Relaxed point defects in HfNi2Si2 (I4/mmm)

Each is one defect in a periodic cell, named by the atoms that it adds and removes. Nearby atoms may have rearranged, and its site needn't be the most stable one. Unless it was free, the lattice is the bulk crystal's, which may come from another functional.

One interstitial H atom (HHf2Ni4Si4), relaxed in PBEsol with the lattice free:
11
Lattice="3.7537 3.7323 0 -1.8766 1.8659 -4.8035 -7.5065 7.4636 -9.6071" pbc="T T T"
Ni -5.624 11.125 -11.966
Si -5.614 9.252 -10.709
Hf -3.72 11.127 -9.58
Si -5.632 5.601 -8.388
Ni -3.748 5.527 -7.189
Ni -1.871 7.393 -7.15
Si -0.004 7.4 -5.906
Hf -1.899 5.524 -4.776
H 0.006 5.527 -3.949
Si 0.013 3.586 -3.584
Ni 0.005 1.795 -2.281
